Relaxed surfaces of Bi3SbSe3 (P21/m)

Miller indices refer to the conventional cell with roughly a = 8.9 Å, b = 4.3 Å, c = 12.3 Å, beta = 92.4°. A slab's termination, or an adsorbate's site, needn't be the most stable one. Unless it was free, the lattice is the bulk crystal's, which may come from another functional.

A (001) slab (6 Bi, 2 Sb and 6 Se atoms), relaxed in RPBE:
14
Lattice="4.3202 0 0 0 9.3714 0 0 0 24.1088" pbc="T T F"
Se 3.24 4.132 7.114
Bi 1.08 6.241 7.463
Se 3.24 8.278 7.529
Bi 3.24 3.783 9.788
Bi 3.24 8.573 10.277
Se 1.08 1.048 10.507
Sb 1.08 5.817 10.472
Sb 3.24 3.555 13.637
Se 3.24 8.323 13.601
Bi 1.08 0.798 13.832
Bi 1.08 5.588 14.32
Se 1.08 1.093 16.58
Bi 3.24 3.131 16.646
Se 1.08 5.24 16.995

A (001) slab (12 Bi, 4 Sb and 12 Se atoms), relaxed in RPBE with the first 14 atoms held:
28
Lattice="8.6403 0 0 0 9.3714 0 0 0 24.1088" pbc="T T F"
Se 3.24 4.132 5.864
Se 7.56 4.132 5.864
Bi 1.08 6.241 6.213
Bi 5.4 6.241 6.213
Se 3.24 8.278 6.279
Se 7.56 8.278 6.279
Bi 3.24 3.783 8.538
Bi 7.56 3.783 8.538
Bi 3.24 8.573 9.027
Bi 7.56 8.573 9.027
Sb 1.08 5.817 9.222
Sb 5.4 5.817 9.222
Se 1.08 1.048 9.257
Se 5.4 1.048 9.257
Sb 3.246 3.506 12.198
Sb 7.559 3.508 12.221
Se 7.563 8.026 12.347
Se 3.235 8.038 12.35
Bi 1.082 1.437 12.663
Bi 5.403 1.425 12.655
Bi 1.086 6.216 12.739
Bi 5.396 6.224 12.746
Bi 3.249 3.659 15.247
Bi 7.564 3.621 15.273
Se 1.075 1.594 15.421
Se 5.4 1.597 15.417
Se 1.09 5.77 15.403
Se 5.394 5.767 15.413

A (001) slab (6 Bi, 2 Sb and 6 Se atoms), relaxed in r2SCAN+rVV10:
14
Lattice="4.2482 0 0 0 8.706 0 0 0 23.6503" pbc="T T F"
Se 3.186 3.569 7.139
Bi 1.062 5.669 7.348
Se 3.186 7.689 7.397
Bi 3.186 3.324 9.791
Bi 3.186 7.853 10.107
Se 1.062 1.07 10.336
Sb 1.062 5.426 10.33
Sb 3.186 3.28 13.32
Se 3.186 7.636 13.314
Bi 1.062 0.853 13.543
Bi 1.062 5.382 13.859
Se 1.062 1.017 16.253
Bi 3.186 3.036 16.302
Se 1.062 5.136 16.511

A (10-1) slab (12 Bi, 4 Sb and 12 Se atoms), relaxed in r2SCAN+rVV10:
28
Lattice="4.2482 0 0 0 14.7157 0 0 0 28.3508" pbc="T T F"
Bi 3.186 4.571 7.283
Sb 1.062 2.977 8.566
Se 3.186 6.763 8.801
Se 1.062 10.725 8.831
Se 3.186 14.308 8.864
Bi 1.062 13.109 10.194
Bi 3.186 9.467 10.377
Bi 1.062 5.482 10.563
Bi 3.186 2.002 10.933
Se 1.062 8.1 11.985
Se 3.186 4.451 12.227
Se 1.062 0.85 12.366
Sb 3.186 11.721 12.456
Bi 1.062 10.182 13.86
Bi 3.186 14.303 14.491
Sb 1.062 12.764 15.894
Se 3.186 8.92 15.984
Se 1.062 5.318 16.124
Se 3.186 1.669 16.366
Bi 1.062 7.768 17.418
Bi 3.186 4.288 17.788
Bi 1.062 0.302 17.974
Bi 3.186 11.377 18.157
Se 1.062 3.006 19.55
Se 1.062 10.177 19.487
Se 3.186 13.76 19.52
Sb 3.186 6.793 19.785
Bi 1.062 5.198 21.068

A (110) slab (18 Bi, 6 Sb and 18 Se atoms), relaxed in r2SCAN+rVV10 with the first 14 atoms held:
42
Lattice="9.6872 0 0 -0.3105 12.111 0 0 0 25.1492" pbc="T T F"
Bi 2.122 1.809 11.048
Se 2.057 10.639 11.127
Se 2.273 4.53 11.155
Se 9.182 1.52 12.126
Se 8.967 7.629 12.097
Bi 9.118 10.35 12.205
Bi 6.179 1.794 13.027
Se 5.986 4.603 12.968
Bi 6.219 7.54 13.119
Sb 6.011 10.676 13.057
Sb 3.365 1.435 14.013
Bi 3.157 4.571 13.951
Bi 3.198 10.317 14.043
Se 3.39 7.508 14.102
Bi 3.946 2.066 7.422
Se 4.02 4.656 7.502
Se 4.102 10.298 7.453
Se 1.434 1.516 8.353
Bi 1.549 10.187 8.433
Se 1.243 7.545 8.603
Se 7.845 4.602 9.299
Bi 8.36 7.608 9.429
Sb 8.045 10.639 9.383
Bi 8.208 1.998 9.546
Bi 5.153 10.389 9.92
Sb 5.263 1.432 10.05
Bi 5.11 4.701 10.078
Se 5.15 7.52 10.525
Se 0.347 4.41 14.859
Bi 0.154 1.571 15.213
Se 0.104 10.542 15.257
Se 7.18 1.568 15.748
Bi 6.986 10.447 15.885
Se 6.956 7.731 16.056
Bi 4.11 7.509 16.743
Bi 3.965 1.569 16.883
Se 3.801 4.642 16.983
Sb 3.897 10.653 16.996
Bi 1.141 4.587 17.421
Bi 1.102 10.197 17.758
Se 1.501 7.566 17.898
Sb 1.246 1.572 17.994

A (211) slab (24 Bi, 8 Sb and 24 Se atoms), relaxed in r2SCAN+rVV10 with the first 20 atoms held:
56
Lattice="12.1649 0 0 2.7199 12.5468 0 0 0 25.6478" pbc="T T F"
Se 2.616 6.484 10.865
Bi 11.787 6.453 10.904
Se 8.857 6.352 10.989
Se 5.732 9.376 11.724
Se 11.972 9.243 11.848
Bi 2.802 9.274 11.809
Bi 11.819 11.992 12.438
Se 8.685 12.292 12.426
Bi 5.852 11.972 12.549
Sb 14.801 12.342 12.473
Bi 5.77 2.96 13.099
Se 2.936 2.641 13.222
Sb 8.985 2.591 13.175
Bi 11.968 2.94 13.21
Bi 8.819 5.658 13.839
Se 11.814 5.689 13.8
Se 5.89 5.557 13.924
Bi 12 8.479 14.744
Se 2.765 8.58 14.658
Se 9.005 8.448 14.782
Sb 2.823 4.09 7.211
Bi 11.647 4.641 7.311
Bi 5.818 4.679 7.349
Se 8.899 4.171 7.367
Se 5.496 7.278 7.816
Se 11.805 7.18 8.069
Bi 2.637 7.015 8.198
Se 2.779 9.997 8.948
Bi 5.945 9.917 9.066
Se 8.684 9.989 9.054
Bi 12.039 0.096 9.556
Bi 6.132 0 9.702
Sb 2.915 0.439 9.784
Se 5.924 3.568 9.774
Se 8.945 0.436 9.872
Sb 11.959 3.447 9.969
Bi 2.817 3.505 10.049
Bi 8.759 3.744 10.018
Bi 2.862 11.189 15.63
Bi 8.804 11.427 15.599
Sb 11.828 11.486 15.679
Se 12.122 1.95 15.775
Sb 5.986 1.947 15.864
Bi 2.77 2.386 15.945
Se 5.697 11.364 15.873
Bi 9.027 2.289 16.092
Se 2.937 4.944 16.594
Bi 5.677 5.015 16.582
Se 8.843 4.936 16.699
Bi 8.984 7.917 17.45
Se 11.981 7.752 17.579
Se 6.125 7.654 17.832
Bi 5.804 10.254 18.298
Bi 12.14 10.291 18.337
Se 2.722 10.762 18.28
Sb 8.799 10.843 18.437

A (21-1) slab (24 Bi, 8 Sb and 24 Se atoms), relaxed in r2SCAN+rVV10 with the first 20 atoms held:
56
Lattice="12.1649 0 0 -3.2144 12.4293 0 0 0 25.6436" pbc="T T F"
Se 8.995 7.721 10.951
Se 3.071 7.663 11.122
Bi 6.065 7.671 11.074
Bi 2.885 4.758 11.608
Se 5.88 4.767 11.559
Se -0.045 4.709 11.731
Bi -0.165 2.03 12.23
Bi 6.033 2.065 12.337
Sb 3.051 1.74 12.471
Se 9.167 1.807 12.489
Se 8.982 11.307 13.154
Sb 2.932 11.374 13.172
Bi -0.05 11.049 13.306
Bi 6.148 11.084 13.414
Se 6.028 8.405 13.913
Bi 3.098 8.356 14.036
Se 0.104 8.347 14.085
Se 2.913 5.451 14.521
Bi -0.082 5.442 14.57
Se 9.153 5.393 14.693
Sb 9.048 9.903 7.13
Se 2.842 9.663 7.398
Bi 6.095 9.563 7.461
Bi 0.078 9.325 7.639
Se 5.999 7.009 8.166
Bi 9.215 7.02 8.34
Se -0.186 6.847 8.388
Se 8.809 4.046 8.808
Se 2.957 3.967 8.856
Bi 6.008 4.042 8.918
Bi 2.841 1.351 9.538
Se -0.004 1.091 9.589
Sb 6.087 1.059 9.565
Bi 9.064 1.519 9.767
Bi 2.947 10.253 9.993
Bi 9.143 10.486 9.996
Se -0.153 10.539 10.089
Sb 5.925 10.648 10.176
Sb 0.058 2.465 15.467
Se 6.136 2.575 15.554
Bi 9.005 2.628 15.648
Bi 3.036 2.861 15.651
Bi 9.084 11.594 15.877
Bi 3.142 11.763 16.106
Se 5.987 12.022 16.054
Sb -0.104 12.055 16.079
Bi -0.025 9.072 16.726
Se 3.026 9.147 16.788
Se 9.339 9.068 16.836
Bi 8.933 6.094 17.304
Se 6.169 6.267 17.255
Se -0.016 6.105 17.478
Bi 5.905 3.789 18.004
Se 3.142 3.451 18.245
Bi -0.112 3.551 18.183
Sb 9.101 3.211 18.513

A (110) slab (18 Bi, 6 Sb and 18 Se atoms), relaxed in r2SCAN+rVV10 with the first 14 atoms held:
42
Lattice="9.6872 0 0 -0.3105 12.111 0 0 0 25.0807" pbc="T T F"
Bi 3.157 4.571 11.048
Sb 3.365 1.435 11.11
Bi 3.198 10.317 11.139
Se 3.39 7.508 11.198
Bi 0.259 1.761 11.962
Se 0.194 10.591 12.041
Se 0.41 4.482 12.069
Se 7.319 1.472 13.04
Se 7.104 7.581 13.011
Bi 7.255 10.302 13.119
Bi 4.316 1.746 13.942
Se 4.123 4.555 13.883
Bi 4.356 7.493 14.033
Sb 4.148 10.628 13.971
Sb 5.505 1.553 7.093
Se 5.424 7.56 7.402
Bi 4.898 10.153 7.37
Bi 5.043 4.565 7.569
Bi 2.742 1.427 8.213
Se 2.445 4.328 8.208
Se 2.346 10.527 8.272
Se 9.195 1.554 9.325
Se 9.033 7.524 9.494
Bi 9.112 10.137 9.458
Bi 6.496 1.552 9.843
Sb 6.077 10.633 10.013
Se 6.062 4.594 10.069
Bi 6.344 7.465 10.157
Bi 1.17 4.598 14.924
Se 1.452 7.469 15.012
Sb 1.437 1.43 15.068
Bi 1.018 10.511 15.238
Bi 8.089 1.926 15.622
Se 8.168 4.539 15.587
Se 8.006 10.509 15.755
Se 5.168 1.536 16.809
Se 5.068 7.735 16.873
Bi 4.771 10.637 16.868
Bi 2.471 7.498 17.512
Bi 2.615 1.91 17.711
Se 2.089 4.503 17.679
Sb 2.009 10.51 17.988

A (30-2) slab (24 Bi, 8 Sb and 24 Se atoms), relaxed in r2SCAN+rVV10:
56
Lattice="4.2482 0 0 0 39.8501 0 0 0 28.2463" pbc="T T F"
Se 3.186 9.768 6.744
Bi 3.186 0.094 7.488
Se 1.062 6.347 7.665
Bi 1.062 8.99 8.252
Se 3.186 2.565 8.507
Sb 1.062 38.675 9.085
Bi 3.186 5.521 9.488
Bi 3.186 25.77 10.124
Se 3.186 35.383 10.139
Bi 1.062 1.712 10.501
Se 1.062 31.917 10.846
Sb 3.186 8.207 10.956
Se 1.062 4.541 11.355
Se 3.186 28.15 11.354
Sb 1.062 24.409 11.642
Bi 3.186 38.254 11.617
Bi 1.062 34.524 11.686
Se 3.186 1.053 12.356
Bi 3.186 11.261 12.378
Se 3.186 20.888 12.526
Bi 3.186 30.943 12.586
Bi 1.062 7.037 12.663
Se 1.062 17.356 13.22
Se 1.062 37.409 13.239
Bi 1.062 27.061 13.277
Se 3.186 13.648 13.809
Sb 1.062 10.029 14.007
Bi 1.062 20.014 14.082
Bi 3.186 23.579 14.164
Sb 3.186 33.564 14.239
Se 1.062 29.945 14.437
Se 3.186 6.185 15.007
Bi 3.186 16.532 14.969
Se 3.186 26.237 15.026
Bi 3.186 36.556 15.583
Bi 1.062 12.65 15.66
Se 1.062 22.706 15.72
Se 1.062 2.691 15.89
Bi 1.062 32.333 15.868
Bi 1.062 5.34 16.629
Bi 3.186 9.069 16.56
Sb 3.186 19.184 16.604
Se 1.062 15.443 16.893
Se 3.186 39.053 16.891
Sb 1.062 35.387 17.29
Se 3.186 11.676 17.4
Bi 3.186 2.031 17.745
Se 1.062 8.21 18.107
Bi 1.062 17.824 18.122
Bi 1.062 38.073 18.758
Sb 3.186 4.919 19.162
Se 1.062 1.178 19.74
Bi 3.186 34.603 19.995
Se 3.186 37.246 20.581
Bi 1.062 3.65 20.758
Se 1.062 33.825 21.503

A (21-2) slab (36 Bi, 12 Sb and 36 Se atoms), relaxed in r2SCAN+rVV10:
84
Lattice="12.1649 0 0 5.9833 13.4444 0 0 0 29.8275" pbc="T T F"
Sb 15.254 11.457 7.243
Se 12.266 4.88 7.632
Se 9.094 11.286 7.587
Bi 12.314 11.09 7.693
Se 5.982 5.146 7.77
Bi 6.332 11.046 7.833
Bi 3.19 5.052 7.853
Sb 3.203 2.168 8.684
Bi 12.173 2.42 8.663
Bi 6.225 2.707 8.673
Se 9.275 2.081 8.831
Se 12.317 8.732 8.937
Bi 15.484 8.935 9.042
Se 6.089 8.789 9.094
Bi 15.385 12.705 9.899
Se 6.099 12.812 9.933
Bi 9.192 12.348 10.042
Sb 12.16 12.842 10.032
Se 9.238 5.917 10.25
Se 3.002 6.111 10.347
Bi 12.119 6.065 10.266
Bi 9.166 3.357 11.303
Se 6.279 3.207 11.373
Bi 3.208 3.386 11.386
Se 15.268 10.202 11.428
Sb 12.314 3.226 11.521
Se 9.316 10.079 11.62
Bi 12.356 10.153 11.587
Bi 9.072 7.29 12.782
Se 9.267 0.597 12.904
Sb 3.234 0.665 12.866
Se 6.197 7.312 12.935
Se 12.119 7.399 12.87
Bi 0.219 0.401 12.98
Bi 6.408 0.415 13.094
Bi 6.075 4.874 14.183
Se 12.297 11.376 14.196
Sb 9.311 4.614 14.338
Se 3.22 4.682 14.322
Bi 12.31 5.015 14.301
Bi 9.326 11.314 14.305
Se 6.37 11.363 14.341
Bi 9.349 1.587 15.526
Se 6.274 1.92 15.506
Sb 12.348 1.988 15.489
Bi 6.151 8.733 15.523
Se 9.108 8.684 15.487
Bi 3.418 1.728 15.645
Se 15.345 8.671 15.632
Bi 3.086 6.188 16.733
Bi 9.275 6.201 16.847
Se 12.392 6.006 16.924
Se 9.281 12.734 16.892
Sb 6.26 5.937 16.962
Se 15.523 12.648 16.957
Bi 6.405 12.757 17.045
Bi 15.286 9.894 18.24
Se 6.161 9.968 18.208
Sb 9.345 3.377 18.306
Bi 6.286 3.216 18.442
Se 12.374 9.845 18.399
Bi 12.493 3.245 18.524
Se 3.215 3.396 18.455
Se 6.492 0.492 19.481
Bi 9.54 0.537 19.562
Se 12.421 0.686 19.577
Sb 3.317 7.205 19.796
Bi 6.286 7.699 19.786
Se 9.378 7.235 19.894
Bi 12.257 7.342 19.928
Se 9.388 11.257 20.734
Bi 12.158 11.112 20.786
Se 15.325 11.315 20.89
Se 12.384 4.521 20.996
Sb 6.291 4.435 21.143
Bi 3.269 3.895 21.155
Bi 9.486 4.182 21.164
Bi 6.304 1.55 21.974
Bi 9.145 9.001 21.994
Se 3.512 1.456 22.057
Bi 15.328 8.957 22.134
Se 9.392 1.723 22.196
Se 6.383 8.761 22.24
Sb 12.388 8.59 22.584

A (310) slab (30 Bi, 10 Sb and 30 Se atoms), relaxed in r2SCAN+rVV10 with the first 28 atoms held:
70
Lattice="12.115 0 0 0.2483 15.4325 0 0 0 26.9528" pbc="T T F"
Se 4.696 9.849 11.212
Bi 1.883 9.773 11.323
Sb 10.767 9.736 11.378
Bi 7.627 9.656 11.495
Se 1.532 6.724 12.021
Se 7.645 6.761 11.967
Bi 10.361 6.623 12.17
Bi 1.754 3.902 12.387
Se 10.583 3.801 12.536
Se 4.47 3.764 12.59
Bi 4.488 0.87 13.062
Sb 1.348 0.789 13.179
Bi 10.232 0.752 13.234
Se 7.419 0.676 13.345
Se 4.696 13.357 13.608
Bi 1.883 13.282 13.718
Sb 10.767 13.244 13.774
Bi 7.627 13.164 13.891
Se 1.532 10.233 14.417
Se 7.645 10.269 14.363
Bi 10.361 10.131 14.565
Bi 1.754 7.411 14.783
Se 10.583 7.309 14.932
Se 4.47 7.272 14.985
Bi 4.488 4.378 15.458
Sb 1.348 4.298 15.575
Bi 10.232 4.26 15.63
Se 7.419 4.184 15.741
Se 1.803 15.305 7.267
Bi 2.072 12.66 7.696
Se 4.692 12.341 7.87
Sb 1.585 9.164 8.428
Bi 10.587 9.047 8.555
Se 7.635 9.119 8.64
Bi 4.834 9.259 8.573
Se 4.64 6.519 8.966
Sb 10.706 6.193 9.06
Bi 1.97 6.376 9.248
Bi 7.672 6.019 9.336
Se 1.526 3.224 9.687
Bi 1.622 0.497 9.872
Bi 10.22 3.057 9.908
Se 7.592 3.318 9.856
Se 4.434 0.315 10.23
Se 10.565 0.346 10.42
Sb 1.573 12.679 10.66
Bi 4.765 12.985 10.692
Se 7.626 12.554 10.947
Bi 10.517 12.693 10.896
Se 4.489 1.479 16.005
Bi 1.598 1.341 16.057
Bi 7.35 1.048 16.261
Sb 10.542 1.354 16.293
Se 1.55 13.688 16.532
Se 7.681 13.718 16.723
Bi 1.895 10.977 17.045
Se 4.523 10.715 17.097
Bi 10.493 13.537 17.081
Se 10.589 10.81 17.265
Bi 4.443 8.015 17.617
Bi 10.145 7.658 17.705
Sb 1.409 7.841 17.893
Se 7.475 7.514 17.986
Se 4.48 4.914 18.312
Bi 7.281 4.774 18.38
Bi 1.528 4.986 18.398
Sb 10.53 4.869 18.524
Se 7.423 1.693 19.083
Bi 10.043 1.374 19.256
Se 10.561 14.16 19.685

A (100) slab (12 Bi, 4 Sb and 12 Se atoms), relaxed in r2SCAN+rVV10:
28
Lattice="4.2482 0 0 0 12.115 0 0 0 33.9386" pbc="T T F"
Se 3.186 9.614 6.924
Bi 1.062 9.89 8.593
Se 1.062 7.374 9.601
Sb 3.186 10.669 11.349
Bi 3.186 7.649 11.568
Bi 3.186 1.966 11.659
Se 3.186 4.674 11.846
Bi 1.062 10.591 13.392
Sb 1.062 1.539 13.635
Se 1.062 7.617 13.737
Bi 1.062 4.871 13.935
Se 3.186 10.797 15.93
Se 3.186 4.743 15.96
Bi 3.186 2.034 16.219
Bi 1.062 10.578 17.719
Se 1.062 1.815 18.009
Se 1.062 7.868 17.979
Bi 3.186 7.74 20.003
Se 3.186 4.995 20.201
Sb 3.186 11.073 20.304
Bi 3.186 2.02 20.547
Se 1.062 7.938 22.093
Bi 1.062 10.646 22.28
Bi 1.062 4.962 22.37
Sb 1.062 1.942 22.59
Se 3.186 5.238 24.338
Bi 3.186 2.721 25.345
Se 1.062 2.997 27.014

A (100) slab (18 Bi, 6 Sb and 18 Se atoms), relaxed in r2SCAN+rVV10:
42
Lattice="4.2482 0 0 0 12.115 0 0 0 42.641" pbc="T T F"
Se 3.186 9.623 6.875
Bi 1.062 9.908 8.543
Se 1.062 7.393 9.558
Sb 3.186 10.698 11.3
Bi 3.186 7.68 11.523
Bi 3.186 1.991 11.617
Se 3.186 4.698 11.805
Bi 1.062 10.612 13.35
Sb 1.062 1.558 13.592
Se 1.062 7.639 13.697
Bi 1.062 4.898 13.89
Se 3.186 4.757 15.917
Se 3.186 10.843 15.865
Bi 3.186 2.043 16.151
Bi 1.062 10.602 17.676
Se 1.062 1.827 17.96
Se 1.062 7.894 17.962
Bi 3.186 7.873 19.99
Sb 3.186 11.01 20.208
Bi 3.186 2.17 20.396
Se 3.186 4.96 20.56
Se 1.062 7.9 22.081
Bi 1.062 10.69 22.245
Sb 1.062 1.85 22.433
Bi 1.062 4.987 22.651
Se 3.186 4.966 24.679
Se 3.186 11.032 24.681
Bi 3.186 2.258 24.965
Bi 1.062 10.817 26.49
Se 1.062 8.103 26.724
Se 1.062 2.017 26.776
Bi 3.186 7.962 28.751
Se 3.186 5.221 28.944
Sb 3.186 11.302 29.049
Bi 3.186 2.248 29.291
Se 1.062 8.162 30.836
Bi 1.062 10.869 31.024
Bi 1.062 5.179 31.118
Sb 1.062 2.162 31.341
Se 3.186 5.467 33.083
Bi 3.186 2.952 34.098
Se 1.062 3.237 35.766

A (31-1) slab (30 Bi, 10 Sb and 30 Se atoms), relaxed in r2SCAN+rVV10 with the first 26 atoms held:
70
Lattice="12.8382 0 0 4.4516 14.7786 0 0 0 26.0437" pbc="T T F"
Bi 10.831 0.164 10.901
Se 6.189 4.836 11.075
Se 8.268 1.034 11.232
Se 14.79 12.148 11.208
Sb 3.967 8.444 11.268
Bi 3.534 5.509 11.732
Bi 13.756 9.269 11.951
Sb 13.323 6.334 12.415
Se 2.5 2.631 12.475
Se 9.021 13.744 12.451
Se 11.101 9.943 12.608
Bi 6.458 14.615 12.782
Bi 8.336 10.928 12.902
Bi 10.36 7.09 13.142
Bi 12.237 3.404 13.261
Se 7.594 8.076 13.436
Se 11.744 0.609 13.568
Se 9.674 4.275 13.592
Sb 5.373 11.685 13.628
Bi 4.94 8.749 14.092
Bi 15.161 12.51 14.312
Se 5.976 2.206 14.812
Se 3.906 5.871 14.836
Sb 14.729 9.574 14.776
Se 12.507 13.183 14.969
Bi 3.413 3.076 15.143
Bi 10.841 2.643 7.327
Se 6.1 7.387 7.846
Se 4.101 11.031 7.786
Se 8.415 3.599 7.859
Sb 15.043 14.556 7.876
Bi 3.59 8.393 8.297
Bi 5.551 4.479 8.471
Bi 7.682 0.438 8.64
Bi 13.691 11.696 8.709
Se 4.868 1.757 8.885
Sb 2.591 5.162 8.902
Se 13.353 8.968 9.099
Se 11.285 12.693 9.183
Bi 12.416 6.056 9.635
Bi 2.377 2.286 9.662
Sb 11.954 3.099 10.007
Se 7.607 10.564 10.097
Se 9.713 6.722 10.248
Se 5.486 14.181 10.191
Bi 4.973 11.469 10.315
Bi 6.955 7.843 10.526
Bi 9.075 3.916 10.746
Bi 9.621 14.103 15.298
Bi 11.74 10.176 15.518
Bi 13.723 6.55 15.729
Se 8.983 11.297 15.796
Se 13.209 3.838 15.852
Se 11.088 7.455 15.947
Sb 2.29 0.141 16.036
Bi 11.867 0.954 16.382
Bi 6.28 11.963 16.409
Se 7.41 5.326 16.861
Se 5.343 9.05 16.944
Sb 16.105 12.857 17.142
Se 9.376 1.483 17.158
Bi 5.005 6.323 17.335
Bi 6.562 2.803 17.403
Bi 13.145 13.54 17.573
Bi 15.105 9.626 17.746
Sb 3.653 3.463 18.168
Se 12.595 10.632 18.198
Se 10.28 14.42 18.185
Se 14.595 6.988 18.257
Bi 3.403 0.597 18.716
